Relaxed structures: P63mc GaN(10-10) on Cmc21 Ge2ON2(010)

3 cells of GaN(10-10) on 1 of Ge2ON2(010), with [0001] along [001]; the film is strained by −1.4% and −2.6% in the plane and +1.4% along its normal. The learned potential PET-MAD placed the film on the substrate, for up to three pairs of terminations. DFT then relaxed up to 6 Å on each side of the interface, with the rest of the substrate held and the rest of the film rigid, and the same atoms of each slab alone.

The interface (42 Ga, 28 Ge, 70 N and 14 O atoms), relaxed in r2SCAN+rVV10:
154
Lattice="5.1091 0 0 0 9.3015 0 0 0 51.2" pbc="T T F"
O 0.582 4.654 6.644
N 3.266 2.849 6.709
N 3.267 6.454 6.709
Ge 4.915 3.132 7.062
Ge 4.918 6.178 7.058
O 2.805 0.001 7.42
Ge 2.592 1.68 7.9
Ge 2.595 7.623 7.9
N 0.803 2.072 8.122
N 0.805 7.232 8.124
N 3.321 1.869 9.608
N 3.323 7.434 9.61
Ge 0.008 1.625 9.738
Ge 0.01 7.679 9.738
O 0.497 0.002 10.174
O 2.974 4.651 10.281
Ge 2.573 3.017 10.819
Ge 2.573 6.285 10.819
N 0.778 2.733 10.974
N 0.779 6.571 10.975
N 3.332 2.742 12.461
N 3.332 6.56 12.461
Ge 0.016 3.03 12.608
Ge 0.016 6.272 12.608
O 0.462 4.651 13.133
O 3.016 0 13.169
Ge 2.571 1.621 13.694
Ge 2.571 7.68 13.694
N 0.777 1.909 13.841
N 0.777 7.392 13.841
N 3.332 1.909 15.334
N 3.332 7.392 15.334
Ge 0.016 1.621 15.482
Ge 0.016 7.68 15.482
O 0.462 0 16.006
O 3.016 4.651 16.042
Ge 2.571 3.03 16.567
Ge 2.571 6.272 16.567
N 0.777 2.742 16.714
N 0.777 6.56 16.714
N 3.332 2.742 18.208
N 3.332 6.56 18.208
Ge 0.016 3.03 18.355
Ge 0.016 6.272 18.355
O 3.016 0 18.916
O 0.462 4.651 18.88
Ge 2.571 1.621 19.441
Ge 2.571 7.68 19.441
N 0.777 1.909 19.588
N 0.777 7.392 19.588
N 3.329 1.903 21.08
N 3.329 7.397 21.08
Ge 0.015 1.624 21.226
Ge 0.015 7.677 21.226
O 3.033 4.65 21.741
O 0.455 -0.001 21.756
Ge 2.571 3.047 22.29
Ge 2.571 6.252 22.29
N 0.76 2.829 22.407
N 0.76 6.471 22.407
N 3.319 2.775 23.938
N 3.319 6.524 23.938
Ge 0.01 2.992 24.067
Ge 0.01 6.308 24.067
O 2.957 -0.001 24.367
O 0.346 4.65 24.806
Ge 2.534 1.558 25.067
Ge 2.534 7.741 25.067
N 0.744 1.8 25.179
N 0.745 7.499 25.179
N 3.183 1.558 26.82
N 3.183 7.742 26.82
Ga 0.012 1.57 26.902
N 3.18 4.65 26.867
Ga 5.031 4.65 26.908
Ga 0.012 7.729 26.902
Ga 2.554 -0.001 27.808
N 0.623 3.119 27.844
Ga 2.552 3.164 27.785
Ga 2.552 6.136 27.785
N 0.623 6.181 27.844
N 0.625 9.3 27.813
N 3.176 -0.001 29.621
N 3.168 3.087 29.643
N 3.168 6.214 29.643
Ga 5.096 3.11 29.665
Ga 5.096 6.19 29.665
Ga 5.107 9.3 29.661
N 0.617 1.548 30.606
Ga 2.547 1.553 30.596
N 0.62 4.65 30.622
Ga 2.552 4.65 30.591
Ga 2.547 7.748 30.597
N 0.617 7.752 30.606
Ga 5.103 1.548 32.439
N 3.17 1.551 32.428
Ga 5.103 4.649 32.439
N 3.17 4.652 32.428
Ga 5.103 7.749 32.439
N 3.17 7.752 32.428
Ga 2.548 0 33.388
N 0.616 3.099 33.399
Ga 2.548 3.101 33.388
N 0.616 6.2 33.399
Ga 2.548 6.201 33.388
N 0.616 9.3 33.399
N 3.17 0.001 35.222
N 3.17 3.101 35.222
Ga 5.103 3.098 35.233
N 3.17 6.202 35.222
Ga 5.103 6.199 35.233
Ga 5.103 9.299 35.233
N 0.616 1.549 36.193
Ga 2.548 1.55 36.182
N 0.616 4.65 36.193
Ga 2.548 4.651 36.182
N 0.616 7.75 36.193
Ga 2.548 7.752 36.182
Ga 5.103 1.548 38.027
N 3.17 1.551 38.016
Ga 5.103 4.649 38.027
N 3.17 4.652 38.016
Ga 5.103 7.749 38.027
N 3.17 7.752 38.016
Ga 2.548 0 38.976
N 0.616 3.099 38.986
Ga 2.548 3.101 38.976
N 0.616 6.2 38.986
Ga 2.548 6.201 38.976
N 0.616 9.3 38.986
Ga 0.007 3.098 40.831
N 3.18 3.099 40.806
Ga 0.007 6.199 40.831
N 3.18 6.199 40.806
Ga 0.007 9.299 40.831
N 3.18 9.3 40.806
Ga 2.53 1.549 41.714
Ga 2.53 4.649 41.714
Ga 2.53 7.75 41.714
N 0.61 1.548 41.784
N 0.61 4.648 41.784
N 0.61 7.749 41.784
N 3.191 1.548 43.598
N 3.191 4.648 43.598
N 3.191 7.749 43.598
Ga 0.005 1.548 43.697
Ga 0.005 4.648 43.697
Ga 0.005 7.748 43.697
Ga 2.376 3.099 44.276
Ga 2.376 6.199 44.276
Ga 2.376 9.3 44.276
N 0.597 3.097 44.574
N 0.597 6.197 44.574
N 0.597 9.298 44.574

The strained slab of P63mc GaN(10-10) alone (42 Ga and 42 N atoms), relaxed in r2SCAN+rVV10:
84
Lattice="5.1091 0 0 0 9.3015 0 0 0 32" pbc="T T F"
N 3.156 1.551 7.137
N 3.156 4.651 7.137
N 3.156 7.752 7.137
Ga 4.937 1.55 7.416
Ga 4.937 4.651 7.416
Ga 4.937 7.751 7.416
Ga 2.563 0 8.003
Ga 2.563 3.101 8.003
Ga 2.563 6.201 8.003
N 0.639 0 8.106
N 0.639 3.101 8.106
N 0.639 6.201 8.106
N 3.166 0.001 9.926
N 3.166 3.101 9.926
N 3.166 6.202 9.926
Ga 5.085 0 9.987
Ga 5.085 3.101 9.987
Ga 5.085 6.201 9.987
N 0.624 1.55 10.901
Ga 2.56 1.551 10.873
N 0.624 4.651 10.901
Ga 2.56 4.652 10.873
N 0.624 7.751 10.901
Ga 2.56 7.752 10.873
N 3.17 1.553 12.721
Ga 5.103 1.55 12.732
N 3.17 4.653 12.721
Ga 5.103 4.65 12.732
N 3.17 7.754 12.721
Ga 5.103 7.751 12.732
N 0.616 0.001 13.691
Ga 2.548 0.002 13.681
N 0.616 3.101 13.691
Ga 2.548 3.103 13.681
N 0.616 6.202 13.691
Ga 2.548 6.203 13.681
N 3.17 0.003 15.515
Ga 5.103 0 15.526
N 3.17 3.103 15.515
Ga 5.103 3.1 15.526
N 3.17 6.204 15.515
Ga 5.103 6.201 15.526
N 0.616 1.551 16.485
Ga 2.548 1.552 16.475
N 0.616 4.651 16.485
Ga 2.548 4.653 16.475
N 0.616 7.752 16.485
Ga 2.548 7.753 16.475
N 3.17 1.553 18.309
Ga 5.103 1.55 18.32
N 3.17 4.653 18.309
Ga 5.103 4.65 18.32
N 3.17 7.754 18.309
Ga 5.103 7.751 18.32
N 0.616 0.001 19.279
Ga 2.548 0.002 19.269
N 0.616 3.101 19.279
Ga 2.548 3.103 19.269
N 0.616 6.202 19.279
Ga 2.548 6.203 19.269
Ga 0.007 0 21.123
N 3.18 0 21.099
Ga 0.007 3.1 21.123
N 3.18 3.1 21.099
Ga 0.007 6.201 21.123
N 3.18 6.201 21.099
Ga 2.53 1.551 22.007
Ga 2.53 4.651 22.007
Ga 2.53 7.752 22.007
N 0.61 1.55 22.076
N 0.61 4.65 22.076
N 0.61 7.751 22.076
N 3.191 1.55 23.891
N 3.191 4.65 23.891
N 3.191 7.751 23.891
Ga 0.005 1.549 23.989
Ga 0.005 4.65 23.989
Ga 0.005 7.75 23.989
Ga 2.376 0 24.569
Ga 2.376 3.1 24.569
Ga 2.376 6.201 24.569
N 0.597 3.099 24.867
N 0.597 6.199 24.867
N 0.597 9.3 24.867

The interface (42 Ga, 28 Ge, 70 N and 14 O atoms), relaxed in r2SCAN+rVV10:
154
Lattice="5.1091 0 0 0 9.3015 0 0 0 53.76" pbc="T T F"
O 3.156 0.003 7.419
N 0.742 1.792 8.052
N 0.745 7.508 8.055
Ge 2.404 1.405 8.213
Ge 2.405 7.902 8.212
N 3.365 1.955 9.596
N 3.366 7.345 9.593
Ge 0.056 1.617 9.715
Ge 0.057 7.69 9.716
O 3.008 4.651 10.301
O 0.296 0.002 10.423
Ge 2.566 3.051 10.849
Ge 2.565 6.25 10.848
N 0.783 2.75 10.973
N 0.782 6.555 10.973
N 3.338 2.751 12.472
N 3.337 6.552 12.47
Ge 0.023 3.03 12.61
Ge 0.021 6.271 12.61
O 0.462 4.651 13.131
O 3.016 0 13.167
Ge 2.571 1.621 13.692
Ge 2.571 7.68 13.692
N 0.777 1.909 13.839
N 0.777 7.392 13.839
N 3.332 1.909 15.332
N 3.332 7.392 15.332
Ge 0.016 1.621 15.48
Ge 0.016 7.68 15.48
O 0.462 0 16.005
O 3.016 4.651 16.041
Ge 2.571 3.03 16.565
Ge 2.571 6.272 16.565
N 0.777 2.742 16.713
N 0.777 6.56 16.713
N 3.332 2.742 18.206
N 3.332 6.56 18.206
Ge 0.016 3.03 18.353
Ge 0.016 6.272 18.353
O 3.016 0 18.914
O 0.462 4.651 18.878
Ge 2.571 1.621 19.439
Ge 2.571 7.68 19.439
N 0.777 1.909 19.586
N 0.777 7.392 19.586
N 3.332 1.909 21.079
N 3.332 7.392 21.079
Ge 0.016 1.621 21.227
Ge 0.016 7.68 21.227
O 0.462 0 21.751
O 3.016 4.651 21.787
Ge 2.58 3.022 22.324
Ge 2.58 6.28 22.324
N 0.797 2.7 22.463
N 0.797 6.601 22.463
N 3.347 2.7 23.963
N 3.347 6.601 23.963
Ge 0.011 3.039 24.068
Ge 0.011 6.262 24.068
O 2.765 0 24.533
O 0.45 4.651 24.474
Ge 2.548 1.616 25.218
Ge 2.548 7.685 25.218
N 0.867 2.265 25.457
N 0.867 7.036 25.457
O 0.737 0 26.587
Ge 0.021 1.569 26.879
N 3.351 1.778 26.862
N 3.35 7.523 26.862
Ge 0.02 7.731 26.879
Ga 2.574 1.573 28.583
N 0.617 4.65 28.648
Ga 2.574 7.728 28.583
N 0.634 1.619 28.654
N 0.634 7.683 28.655
Ga 2.421 4.65 28.896
N 3.181 0 29.548
Ga 0.01 0 29.564
N 3.185 3.088 29.626
Ga 5.108 3.16 29.599
Ga 5.108 6.141 29.599
N 3.185 6.212 29.626
N 0.628 0 31.392
Ga 2.563 -0.001 31.398
N 0.622 3.095 31.447
N 0.622 6.206 31.447
Ga 2.548 3.087 31.466
Ga 2.548 6.214 31.466
Ga 0.004 1.543 32.379
N 3.182 1.532 32.389
Ga 0.002 4.651 32.389
N 3.179 4.65 32.396
Ga 0.004 7.758 32.379
N 3.182 7.768 32.389
Ga 2.558 1.548 34.224
N 0.625 1.552 34.213
Ga 2.558 4.649 34.224
N 0.625 4.652 34.213
Ga 2.558 7.75 34.224
N 0.625 7.752 34.213
Ga 0.004 0.001 35.172
N 3.18 -0.001 35.183
Ga 0.004 3.101 35.172
N 3.18 3.1 35.183
Ga 0.004 6.202 35.172
N 3.18 6.2 35.183
N 0.625 0.001 37.007
N 0.625 3.102 37.007
Ga 2.558 3.099 37.018
N 0.625 6.202 37.007
Ga 2.558 6.199 37.018
Ga 2.558 9.3 37.018
N 3.18 1.55 37.977
Ga 0.004 1.551 37.966
N 3.18 4.65 37.977
Ga 0.004 4.651 37.966
Ga 0.004 7.752 37.966
N 3.18 7.75 37.977
Ga 2.558 1.548 39.812
N 0.625 1.552 39.801
Ga 2.558 4.649 39.812
N 0.625 4.652 39.801
Ga 2.558 7.75 39.812
N 0.625 7.752 39.801
Ga 0.004 0.001 40.76
N 3.18 -0.001 40.771
Ga 0.004 3.101 40.76
N 3.18 3.1 40.771
Ga 0.004 6.202 40.76
N 3.18 6.2 40.771
N 0.635 3.099 42.591
Ga 2.571 3.099 42.615
N 0.635 6.199 42.591
Ga 2.571 6.199 42.615
N 0.635 9.3 42.591
Ga 2.571 9.3 42.615
Ga 5.094 1.549 43.499
Ga 5.094 4.65 43.499
Ga 5.094 7.75 43.499
N 3.174 1.548 43.568
N 3.174 4.649 43.568
N 3.174 7.749 43.568
N 0.646 1.548 45.383
N 0.646 4.649 45.383
N 0.646 7.749 45.383
Ga 2.569 1.548 45.481
Ga 2.569 4.648 45.481
Ga 2.569 7.749 45.481
Ga 4.941 3.099 46.06
Ga 4.941 6.199 46.06
Ga 4.941 9.3 46.06
N 3.161 3.097 46.358
N 3.161 6.198 46.358
N 3.161 9.298 46.358
